Relaxed structures from a DFT study of the coincidence interface of Ru(0001) with β-Si3N4(0001)

They can include metastable forms and reference structures, such as a clean host or a free molecule. Learned potentials proposed many of the starting structures, and made any amorphous part.

A slab (N96Ru98Si72), relaxed in r2SCAN with the first 42 atoms held:
266
Lattice="13.5215 0 0 -6.7608 11.71 0 0 0 31.3754" pbc="T T F"
N 4.506 0.001 23.922
N 11.287 1.046 23.922
N 2.021 1.412 23.922
N 6.971 1.448 23.922
Si 5.201 1.635 23.922
Si -1.187 2.486 23.922
Si 9.505 3.689 23.922
N -2.255 3.904 23.922
N 4.527 4.95 23.922
N 8.782 5.316 23.922
N 0.21 5.351 23.922
Si -1.56 5.538 23.922
Si 5.574 6.389 23.922
Si 2.744 7.592 23.922
N 4.506 7.808 23.922
N -2.234 8.853 23.922
N 2.021 9.219 23.922
N 6.971 9.254 23.922
Si 5.201 9.441 23.922
Si -1.187 10.293 23.922
Si -4.017 11.496 23.922
N 9.013 0.001 25.375
Si 10.775 0.216 25.375
Si 7.946 1.419 25.375
Si 1.558 2.271 25.375
N -0.212 2.458 25.375
N 4.738 2.493 25.375
N 8.993 2.859 25.375
N 2.253 3.904 25.375
Si 4.015 4.12 25.375
Si 1.185 5.323 25.375
Si 8.319 6.174 25.375
N -2.023 6.396 25.375
N 6.548 6.361 25.375
N 2.232 6.762 25.375
N -4.508 7.808 25.375
Si -2.746 8.023 25.375
Si 7.946 9.226 25.375
Si 1.558 10.077 25.375
N -0.212 10.264 25.375
N 4.738 10.3 25.375
N -4.529 10.666 25.375
Ru 1.476 0.043 7.14
Ru 6.866 0.039 7.123
Ru 9.593 0.038 7.093
Ru 12.31 0.045 7.119
Ru 0.134 2.388 7.143
Ru 5.514 2.37 7.139
Ru 8.221 2.376 7.116
Ru 10.943 2.401 7.115
Ru -1.222 4.728 7.124
Ru 1.48 4.721 7.138
Ru 4.175 4.747 7.13
Ru 6.879 4.719 7.114
Ru 9.595 4.729 7.108
Ru -2.586 7.083 7.13
Ru 0.121 7.087 7.124
Ru 2.836 7.066 7.116
Ru 5.53 7.06 7.113
Ru 8.241 7.082 7.117
Ru -1.234 9.417 7.15
Ru 1.473 9.399 7.108
Ru 4.18 9.401 7.114
Ru 6.881 9.416 7.121
Ru 4.169 0.041 7.153
Ru 2.824 2.372 7.162
Ru -3.94 9.416 7.159
Ru 8.241 0.802 9.147
Ru 10.934 0.822 9.149
Ru 4.176 7.829 9.147
Ru 2.82 10.205 9.148
Ru 0.139 0.837 9.186
Ru 2.825 0.829 9.227
Ru 5.525 0.824 9.185
Ru 6.876 3.148 9.154
Ru -1.2 3.179 9.177
Ru 1.479 3.168 9.188
Ru 4.177 3.155 9.21
Ru 9.577 3.157 9.157
Ru -2.579 5.527 9.162
Ru 0.141 5.518 9.17
Ru 2.811 5.509 9.187
Ru 5.543 5.499 9.172
Ru 8.217 5.523 9.154
Ru -3.95 7.849 9.176
Ru -1.232 7.849 9.185
Ru 1.471 7.842 9.171
Ru 6.884 7.837 9.172
Ru -5.292 10.208 9.203
Ru -2.597 10.207 9.219
Ru 0.119 10.194 9.186
Ru 5.529 10.202 9.158
Ru 10.964 2.37 11.22
Ru 9.565 4.748 11.209
Ru 4.164 9.421 11.238
Ru 9.605 0.032 11.329
Ru 4.172 0.079 11.336
Ru 6.86 0.056 11.317
Ru 12.307 0.097 11.265
Ru 5.502 2.336 11.347
Ru 8.186 2.326 11.274
Ru 6.902 4.691 11.305
Ru -1.217 4.78 11.265
Ru 4.164 4.77 11.262
Ru 2.784 7.045 11.332
Ru 5.574 7.027 11.302
Ru -2.585 7.095 11.334
Ru 0.122 7.072 11.34
Ru -1.228 9.412 11.315
Ru 1.509 9.4 11.25
Ru 6.866 9.391 11.252
Ru 1.486 0.072 11.377
Ru 2.84 2.334 11.392
Ru 0.149 2.378 11.391
Ru 1.493 4.726 11.366
Ru 8.217 7.044 11.363
Ru -3.992 9.412 11.352
Ru 9.565 3.128 13.159
Ru 5.453 10.235 13.211
Ru -1.321 3.261 13.322
Ru -2.598 5.551 13.307
Ru 4.232 7.862 13.283
Ru 0.112 10.215 13.32
Ru 8.151 0.81 13.424
Ru 10.976 0.863 13.4
Ru 6.929 3.038 13.429
Ru 4.189 3.14 13.388
Ru 5.558 5.327 13.372
Ru 8.262 5.441 13.399
Ru 0.212 5.501 13.395
Ru -3.968 7.876 13.378
Ru 1.374 7.964 13.447
Ru 2.803 10.133 13.406
Ru -2.673 10.22 13.375
Ru 0.186 0.866 13.542
Ru 1.559 3.084 13.469
Ru 2.942 5.436 13.507
Ru -1.312 7.947 13.463
Ru 6.909 7.897 13.485
Ru -5.41 10.154 13.498
N 4.425 0.008 15.09
N 1.788 1.421 15.117
Si 5.206 1.67 15.099
Si -4.182 11.543 15.137
N 6.977 1.53 15.15
N 4.433 5.114 15.226
Si 5.597 6.515 15.349
N -2.112 8.857 15.266
N 2.051 9.188 15.257
N 6.999 9.189 15.268
Si -1.14 10.321 15.309
N 11.268 1.052 15.411
Si -1.193 2.36 15.433
Si 9.534 3.721 15.364
N -2.176 3.868 15.39
N 0.179 5.347 15.408
N 8.842 5.291 15.378
Si -1.502 5.533 15.394
Si 2.746 7.576 15.363
N 4.488 7.883 15.419
Si 5.253 9.51 15.367
Si 7.959 1.449 16.631
Si 1.528 2.278 16.645
N 4.751 2.486 16.622
N 2.273 3.885 16.589
Si 4.023 4.095 16.619
N -4.466 7.831 16.596
N 2.22 11.708 16.61
Si 1.231 5.307 16.726
Si 8.332 6.219 16.708
Si -2.722 8.014 16.676
Si 8.015 9.244 16.673
Si 1.526 10.099 16.667
N -4.539 10.71 16.67
Si 10.725 0.181 16.751
N -0.194 2.461 16.81
N 9.007 2.844 16.761
N -2.03 6.412 16.781
N 6.575 6.399 16.759
N 2.251 6.736 16.78
N -0.205 10.323 16.759
N 4.734 10.316 16.797
N 4.508 0.014 18.074
N 2.04 1.442 18.11
N 6.985 1.453 18.102
Si 5.231 1.628 18.089
N 4.528 4.924 18.105
N -2.246 8.861 18.145
N 2.014 9.239 18.134
N 7.009 9.249 18.136
Si -4.01 11.541 18.112
N 11.251 1.046 18.192
Si -1.228 2.474 18.209
Si 9.5 3.73 18.179
N -2.258 3.913 18.15
N 0.238 5.33 18.18
N 8.789 5.35 18.168
Si -1.52 5.524 18.192
Si 5.55 6.369 18.174
Si 2.756 7.633 18.187
N 4.517 7.806 18.158
Si 5.248 9.421 18.194
Si -1.222 10.299 18.169
N 4.755 2.48 19.546
N 9.008 0.002 19.575
Si 10.765 0.188 19.623
Si 7.966 1.433 19.568
Si 1.546 2.291 19.574
N -0.218 2.448 19.615
N 8.985 2.879 19.601
N 2.262 3.906 19.567
Si 4.02 4.085 19.565
Si 1.222 5.332 19.615
Si 8.302 6.2 19.609
N -2.001 6.398 19.611
N 6.538 6.353 19.602
N 2.242 6.779 19.61
N -4.502 7.815 19.577
Si -2.745 8.003 19.593
Si 7.985 9.247 19.587
Si 1.532 10.099 19.588
N -0.229 10.269 19.595
N 4.754 10.291 19.615
N -4.516 10.692 19.561
N 4.507 0.004 21.003
N 2.027 1.434 21.023
N 6.985 1.441 21.02
Si 5.226 1.617 21.005
Si -1.214 2.474 21.05
Si 9.509 3.722 21.04
N -2.253 3.904 21.028
N 4.517 4.933 21.02
N 8.787 5.338 21.047
Si -1.531 5.518 21.045
Si 5.543 6.375 21.038
Si 2.755 7.629 21.045
N 4.511 7.808 21.035
N -2.249 8.85 21.04
N 2.019 9.239 21.035
N 6.995 9.252 21.033
Si 5.233 9.419 21.047
Si -1.218 10.287 21.035
Si -4.007 11.531 21.015
N 11.27 1.04 21.057
N 0.23 5.34 21.051
N 4.75 2.48 22.44
N -4.52 10.683 22.444
N 9.01 0.001 22.509
Si 10.769 0.178 22.496
Si 7.974 1.436 22.479
Si 1.534 2.291 22.481
N -0.219 2.456 22.462
N 8.995 2.87 22.456
N 2.258 3.904 22.507
Si 4.017 4.08 22.478
Si 1.224 5.337 22.494
Si 8.289 6.198 22.492
N -2.015 6.389 22.459
N 6.536 6.358 22.457
N 2.24 6.773 22.459
N -4.508 7.81 22.512
Si -2.749 7.988 22.487
Si 7.984 9.247 22.486
Si 1.526 10.1 22.487
N -0.226 10.266 22.455
N 4.745 10.29 22.461

A slab (N96Ru99Si72), relaxed in r2SCAN with the first 42 atoms held:
267
Lattice="13.5215 0 0 -6.7608 11.71 0 0 0 31.3754" pbc="T T F"
N 4.505 0.002 23.922
N 11.286 1.047 23.922
N 2.02 1.413 23.922
N 6.97 1.449 23.922
Si 5.2 1.636 23.922
Si -1.188 2.487 23.922
Si 9.504 3.69 23.922
N -2.255 3.905 23.922
N 4.526 4.951 23.922
N 8.781 5.317 23.922
N 0.209 5.352 23.922
Si -1.561 5.539 23.922
Si 5.573 6.39 23.922
Si 2.743 7.593 23.922
N 4.505 7.809 23.922
N -2.235 8.854 23.922
N 2.02 9.22 23.922
N 6.97 9.255 23.922
Si 5.2 9.442 23.922
Si -1.188 10.294 23.922
Si -4.018 11.497 23.922
N 9.012 0.002 25.375
Si 10.774 0.217 25.375
Si 7.945 1.42 25.375
Si 1.557 2.272 25.375
N -0.213 2.459 25.375
N 4.737 2.494 25.375
N 8.992 2.86 25.375
N 2.252 3.905 25.375
Si 4.014 4.121 25.375
Si 1.184 5.324 25.375
Si 8.318 6.175 25.375
N -2.024 6.397 25.375
N 6.548 6.362 25.375
N 2.231 6.763 25.375
N -4.509 7.809 25.375
Si -2.747 8.024 25.375
Si 7.945 9.227 25.375
Si 1.557 10.078 25.375
N -0.213 10.265 25.375
N 4.737 10.301 25.375
N -4.529 10.667 25.375
Ru 7.667 5.457 7.046
Ru -4.509 7.809 7.021
Ru -1.8 7.819 7.046
Ru 7.648 10.149 7.046
Ru 2.258 0.793 7.077
Ru 4.965 0.792 7.064
Ru 7.65 0.787 7.062
Ru 10.374 0.789 7.062
Ru 13.068 0.771 7.061
Ru 0.91 3.125 7.073
Ru 3.599 3.133 7.073
Ru 6.318 3.13 7.061
Ru 9.029 3.12 7.053
Ru 11.721 3.112 7.064
Ru -3.14 5.453 7.053
Ru -0.447 5.456 7.077
Ru 2.247 5.458 7.073
Ru 4.944 5.467 7.077
Ru 0.89 7.815 7.061
Ru 3.591 7.811 7.064
Ru 6.288 7.8 7.053
Ru 2.253 10.14 7.062
Ru 4.944 10.139 7.053
Ru -3.154 10.172 7.053
Ru -0.456 10.167 7.053
Ru 11.729 1.542 9.119
Ru 0.898 1.57 9.12
Ru 3.607 1.584 9.124
Ru 6.321 1.585 9.119
Ru 9.02 1.564 9.111
Ru -0.436 3.892 9.124
Ru 2.252 3.905 9.131
Ru 4.951 3.901 9.12
Ru 7.675 3.903 9.096
Ru 10.375 3.89 9.097
Ru 0.906 6.246 9.12
Ru 3.584 6.24 9.124
Ru 6.313 6.239 9.11
Ru -1.8 6.255 9.11
Ru 9.021 6.264 9.079
Ru -3.176 8.588 9.079
Ru -0.458 8.603 9.096
Ru 2.227 8.589 9.119
Ru 4.937 8.588 9.097
Ru 7.671 8.574 9.079
Ru -4.518 10.932 9.11
Ru -1.797 10.948 9.097
Ru 0.895 10.937 9.111
Ru 3.601 10.925 9.111
Ru 6.299 10.92 9.096
Ru 2.249 0.812 11.218
Ru 4.975 0.86 11.237
Ru -1.748 3.069 11.237
Ru 4.932 5.449 11.218
Ru -0.426 5.454 11.218
Ru 7.727 5.452 11.193
Ru 10.359 5.465 11.181
Ru 3.528 7.787 11.237
Ru 6.309 7.815 11.181
Ru -1.826 7.874 11.193
Ru -3.152 10.146 11.181
Ru 7.614 10.1 11.193
Ru 13.082 0.738 11.276
Ru 7.666 0.798 11.257
Ru 10.375 0.771 11.257
Ru 0.952 3.103 11.3
Ru 9.033 3.118 11.255
Ru 3.596 3.18 11.3
Ru 6.34 3.158 11.276
Ru 2.207 5.432 11.3
Ru -4.509 7.809 11.275
Ru 0.855 7.82 11.276
Ru 2.236 10.148 11.257
Ru 4.94 10.136 11.255
Ru -0.458 10.172 11.255
Ru -1.862 6.295 13.157
Ru 6.378 6.273 13.157
Ru -4.522 10.858 13.157
Ru 11.725 1.409 13.334
Ru 9.046 1.511 13.315
Ru 6.438 1.648 13.334
Ru 10.563 3.914 13.272
Ru 9.052 6.171 13.349
Ru 4.864 8.413 13.272
Ru 7.575 8.593 13.349
Ru -3.111 8.661 13.349
Ru 2.114 8.66 13.334
Ru 3.541 10.928 13.315
Ru 0.928 10.987 13.315
Ru -1.912 11.099 13.272
Ru 0.96 1.5 13.391
Ru 3.536 1.699 13.395
Ru -0.301 3.897 13.395
Ru 4.981 3.989 13.391
Ru 7.658 4.012 13.375
Ru 3.521 6.121 13.395
Ru 0.814 6.227 13.391
Ru -0.543 8.534 13.375
Ru 6.401 10.88 13.375
N 2.104 1.427 15.24
N 4.472 5.017 15.24
N 0.179 5.272 15.24
Si 9.385 3.737 15.341
N 8.666 5.294 15.264
Si -1.556 5.586 15.32
Si 5.611 6.363 15.32
N -2.158 8.766 15.264
N 7.008 9.366 15.264
Si 5.3 9.521 15.341
Si -1.17 10.167 15.341
Si -4.061 11.477 15.32
N 11.295 1.21 15.355
N 6.825 1.374 15.355
Si 5.11 1.558 15.359
Si -1.21 2.604 15.359
N 11.153 3.978 15.386
Si 2.856 7.554 15.359
N 4.624 7.87 15.386
N 2.157 9.131 15.355
N -2.262 11.578 15.386
N 9.012 0.002 16.588
N 2.252 3.905 16.616
N -4.509 7.809 16.622
Si 10.764 0.25 16.673
Si 7.922 1.394 16.673
Si 1.571 2.308 16.662
N -0.179 2.508 16.749
N 4.677 2.498 16.749
N 8.935 2.838 16.734
Si 3.975 4.114 16.662
Si 1.209 5.293 16.662
Si 8.274 6.208 16.688
N 2.257 6.709 16.749
Si -2.754 7.969 16.688
Si 7.996 9.249 16.688
Si 1.591 10.071 16.673
N -0.166 10.226 16.734
N 4.747 10.361 16.734
N -2.03 6.393 16.772
N 6.547 6.369 16.772
N -4.523 10.663 16.772
N 4.517 0.005 18.129
N 2.025 1.436 18.136
N 11.262 3.894 18.129
N 4.504 4.943 18.136
N 0.227 5.336 18.136
N 8.783 5.335 18.137
N 4.497 7.817 18.129
N -2.252 8.847 18.137
N 6.985 9.244 18.137
N 11.262 1.055 18.155
N 6.976 1.424 18.155
Si 5.224 1.626 18.17
Si -1.208 2.471 18.17
Si 9.496 3.716 18.157
Si -1.531 5.509 18.176
Si 5.532 6.379 18.176
Si 2.74 7.619 18.17
N 2.038 9.237 18.155
Si 5.226 9.436 18.157
Si -1.206 10.274 18.157
Si -4.007 11.537 18.176
N 9.012 0.002 19.573
Si 10.768 0.194 19.593
Si 7.968 1.427 19.593
Si 1.539 2.291 19.588
N -0.222 2.451 19.599
N 4.748 2.49 19.599
N 8.988 2.873 19.591
N 2.252 3.905 19.577
Si 4.006 4.096 19.588
Si 1.21 5.33 19.588
Si 8.296 6.192 19.59
N -2.011 6.386 19.599
N 6.532 6.357 19.599
N 2.229 6.775 19.599
N -4.509 7.809 19.576
Si -2.751 7.996 19.59
Si 7.971 9.237 19.59
Si 1.54 10.095 19.593
N -0.223 10.255 19.591
N 4.751 10.298 19.591
N -4.526 10.683 19.599
N 4.507 0.002 21.021
N 11.27 1.039 21.04
N 2.022 1.432 21.036
N 6.986 1.439 21.04
Si 5.225 1.615 21.036
Si -1.218 2.475 21.036
Si 9.509 3.722 21.032
N 11.266 3.904 21.021
N 4.508 4.943 21.036
N 0.225 5.341 21.036
N 8.78 5.334 21.035
Si -1.536 5.517 21.038
Si 5.541 6.38 21.038
Si 2.748 7.626 21.036
N 4.504 7.81 21.021
N -2.25 8.845 21.035
N 2.021 9.239 21.04
N 6.986 9.247 21.035
Si 5.225 9.422 21.032
Si -1.218 10.282 21.032
Si -4.011 11.529 21.038
N 9.012 0.002 22.511
Si 10.771 0.179 22.487
Si 7.979 1.437 22.487
Si 1.527 2.293 22.485
N -0.225 2.457 22.456
N 4.744 2.484 22.456
N 8.997 2.872 22.454
N 2.252 3.905 22.511
Si 4.01 4.084 22.485
Si 1.218 5.339 22.485
Si 8.287 6.196 22.486
N -2.017 6.387 22.456
N 6.535 6.361 22.456
N 2.236 6.775 22.456
N -4.509 7.809 22.509
Si -2.75 7.987 22.486
Si 7.978 9.243 22.486
Si 1.526 10.1 22.487
N -0.226 10.264 22.454
N 4.745 10.29 22.454
N -4.524 10.678 22.456

A slab (N96Ru101Si72), relaxed in r2SCAN with the first 42 atoms held:
269
Lattice="13.5215 0 0 -6.7608 11.71 0 0 0 31.3754" pbc="T T F"
N 4.507 0 23.922
N 11.288 1.045 23.922
N 2.022 1.411 23.922
N 6.972 1.447 23.922
Si 5.202 1.634 23.922
Si -1.186 2.485 23.922
Si 9.506 3.688 23.922
N -2.254 3.903 23.922
N 4.528 4.949 23.922
N 8.783 5.315 23.922
N 0.211 5.35 23.922
Si -1.559 5.537 23.922
Si 5.575 6.388 23.922
Si 2.745 7.591 23.922
N 4.507 7.807 23.922
N -2.233 8.852 23.922
N 2.022 9.218 23.922
N 6.972 9.253 23.922
Si 5.202 9.44 23.922
Si -1.186 10.292 23.922
Si -4.016 11.495 23.922
N 9.014 0 25.375
Si 10.776 0.215 25.375
Si 7.947 1.418 25.375
Si 1.559 2.27 25.375
N -0.211 2.457 25.375
N 4.739 2.492 25.375
N 8.994 2.858 25.375
N 2.254 3.903 25.375
Si 4.016 4.119 25.375
Si 1.186 5.322 25.375
Si 8.32 6.173 25.375
N -2.022 6.395 25.375
N 6.549 6.36 25.375
N 2.233 6.761 25.375
N -4.507 7.807 25.375
Si -2.745 8.022 25.375
Si 7.947 9.225 25.375
Si 1.559 10.076 25.375
N -0.211 10.263 25.375
N 4.739 10.299 25.375
N -4.528 10.665 25.375
Ru -0.346 0.828 7.006
Ru 2.361 0.844 7.005
Ru 5.063 0.856 6.999
Ru 7.75 0.86 6.997
Ru 10.479 0.851 7.003
Ru -1.699 3.174 7.015
Ru 1.008 3.179 7.021
Ru 3.706 3.192 7.019
Ru 6.416 3.196 7.01
Ru 9.127 3.184 7.005
Ru -3.048 5.514 6.999
Ru -0.349 5.516 6.998
Ru 2.352 5.516 7.007
Ru 5.06 5.523 7.01
Ru 7.768 5.515 7
Ru -4.407 7.86 6.979
Ru -1.696 7.868 6.987
Ru 0.994 7.863 6.993
Ru 3.701 7.855 7.006
Ru 6.395 7.86 7.004
Ru -5.768 10.202 6.993
Ru -3.055 10.227 6.99
Ru -0.35 10.227 6.985
Ru 2.361 10.203 6.995
Ru 5.053 10.194 6.996
Ru 10.474 3.953 9.049
Ru -1.7 6.306 9.044
Ru 9.124 6.322 9.036
Ru 2.349 8.647 9.032
Ru 5.043 8.643 9.049
Ru 7.774 8.631 9.037
Ru -3.075 8.65 9.02
Ru -0.352 8.659 9.021
Ru -4.412 10.986 9.048
Ru -1.703 11.014 9.029
Ru 1.013 11.008 9.033
Ru 3.706 10.986 9.05
Ru 6.406 10.975 9.04
Ru 0.995 1.618 9.062
Ru 3.711 1.635 9.069
Ru 6.416 1.639 9.055
Ru 9.117 1.626 9.053
Ru 11.83 1.605 9.059
Ru -0.342 3.957 9.063
Ru 2.356 3.96 9.058
Ru 5.058 3.953 9.07
Ru 7.773 3.96 9.054
Ru 1.007 6.296 9.056
Ru 3.692 6.301 9.056
Ru 6.413 6.296 9.061
Ru -1.719 7.914 11.107
Ru 6.418 7.865 11.147
Ru -5.797 10.157 11.148
Ru -3.04 10.2 11.137
Ru -0.343 10.265 11.121
Ru -0.332 0.791 11.232
Ru 10.472 0.835 11.185
Ru 2.353 0.856 11.152
Ru 5.062 0.905 11.199
Ru 7.766 0.869 11.203
Ru -1.65 3.145 11.198
Ru 0.994 3.147 11.237
Ru 6.428 3.207 11.245
Ru 9.119 3.174 11.206
Ru -3.072 5.531 11.157
Ru -0.341 5.515 11.166
Ru 2.323 5.532 11.228
Ru 5.038 5.51 11.162
Ru 7.817 5.518 11.156
Ru 3.641 7.827 11.191
Ru -4.394 7.861 11.245
Ru 0.99 7.863 11.159
Ru 2.35 10.201 11.19
Ru 5.042 10.204 11.195
Ru 3.731 3.193 11.256
Ru 6.442 6.315 13.127
Ru -0.369 8.674 13.147
Ru -4.416 10.925 13.099
Ru 2.324 3.957 13.249
Ru 10.582 3.958 13.212
Ru -1.719 6.366 13.17
Ru 4.982 8.52 13.223
Ru 1.025 11.029 13.211
Ru 3.649 10.997 13.246
Ru -1.751 11.074 13.241
Ru 11.829 1.468 13.272
Ru 1.045 1.559 13.345
Ru 9.154 1.568 13.273
Ru 6.527 1.676 13.306
Ru -0.294 3.932 13.304
Ru 5.055 4.037 13.347
Ru 7.77 4.051 13.347
Ru 9.128 6.239 13.326
Ru 7.683 8.643 13.315
Ru -2.999 8.696 13.31
Ru 2.242 8.718 13.268
Ru 6.468 10.893 13.311
Ru 3.614 1.692 13.384
Ru 3.631 6.195 13.363
Ru 0.896 6.279 13.468
N 2.133 1.4 15.239
N 4.523 5.016 15.225
N 7.021 9.387 15.247
N 11.278 1.166 15.304
N 6.845 1.376 15.341
Si 5.139 1.537 15.333
Si -1.206 2.545 15.318
Si 9.346 3.678 15.3
N 8.713 5.287 15.251
Si -1.679 5.469 15.303
Si 5.64 6.375 15.286
Ru -0.531 7.473 15.275
Si 2.865 7.542 15.34
N 2.111 9.082 15.35
Si 5.312 9.523 15.33
Si -1.171 10.115 15.327
Si -4.029 11.454 15.296
N 11.124 3.895 15.37
N 0.157 5.48 15.367
N 4.641 7.873 15.364
N -2.24 8.757 15.381
N -2.227 11.556 15.365
N 2.253 3.909 16.548
Si 10.76 0.235 16.648
Si 1.579 2.293 16.638
Si 4.003 4.109 16.635
N 2.25 11.691 16.583
Si 7.924 1.376 16.665
N -0.178 2.504 16.717
N 4.686 2.487 16.726
N 8.929 2.824 16.734
Si 1.242 5.321 16.723
Si 8.258 6.175 16.677
N 8.952 7.791 16.653
Si 7.974 9.259 16.682
Si 1.598 10.051 16.665
N -0.168 10.191 16.738
N 4.75 10.352 16.726
N 6.544 6.348 16.758
N -2.046 6.399 16.782
N 2.319 6.698 16.769
Si -2.864 7.984 16.782
N -4.501 10.644 16.758
N 11.264 1.05 18.133
N 2.026 1.435 18.121
N 6.977 1.409 18.149
Si 9.496 3.705 18.147
N 11.27 3.895 18.117
N 4.507 4.931 18.122
N 8.787 5.326 18.132
N 4.517 7.816 18.132
N 6.984 9.259 18.138
N -2.242 11.708 18.119
Si 5.228 1.62 18.155
Si -1.205 2.463 18.15
N 0.238 5.343 18.168
Si -1.52 5.501 18.204
Si 5.536 6.369 18.164
Si 2.768 7.621 18.182
N -2.273 8.844 18.184
N 2.045 9.227 18.157
Si 5.229 9.438 18.155
Si -1.208 10.269 18.162
Si -4.003 11.531 18.164
Si 10.77 0.193 19.582
Si 7.97 1.421 19.588
Si 1.54 2.286 19.578
N -0.222 2.447 19.583
N 4.752 2.482 19.588
N 8.994 2.867 19.585
N 2.256 3.902 19.56
Si 4.015 4.087 19.578
Si 1.224 5.331 19.614
Si 8.295 6.184 19.587
N 6.533 6.346 19.59
N -2.007 6.383 19.615
N 2.244 6.773 19.607
N 9.011 7.802 19.585
Si -2.756 7.99 19.629
Si 7.972 9.238 19.589
Si 1.544 10.09 19.592
N -0.222 10.245 19.592
N 4.751 10.297 19.587
N -4.525 10.683 19.592
N 2.254 11.708 19.567
N 4.509 -0.001 21.016
N 11.273 1.035 21.031
N 2.023 1.431 21.028
N 6.989 1.436 21.035
Si 5.229 1.612 21.031
Si -1.215 2.469 21.029
Si 9.511 3.716 21.029
N -2.251 3.899 21.017
N 4.512 4.937 21.028
N 0.23 5.338 21.048
N 8.782 5.329 21.032
Si 5.544 6.375 21.033
Si 2.756 7.627 21.043
N 4.51 7.809 21.021
N 2.024 9.237 21.041
N 6.988 9.247 21.033
Si 5.228 9.423 21.03
Si -1.214 10.281 21.036
Si -4.009 11.528 21.034
Si -1.531 5.508 21.051
N -2.248 8.843 21.056
N 9.016 0.001 22.507
Si 10.775 0.179 22.485
Si 7.981 1.435 22.487
Si 1.53 2.289 22.483
N -0.223 2.453 22.45
N 4.748 2.481 22.451
N 9 2.87 22.451
N 2.256 3.902 22.506
Si 4.016 4.081 22.483
Si 1.225 5.336 22.495
Si 8.288 6.191 22.486
N -2.017 6.383 22.46
N 6.536 6.356 22.452
N 2.241 6.772 22.457
N 9.013 7.805 22.51
Si -2.751 7.983 22.498
Si 7.98 9.241 22.486
Si 1.53 10.099 22.489
N -0.222 10.264 22.455
N 4.748 10.29 22.452
N -4.523 10.677 22.453
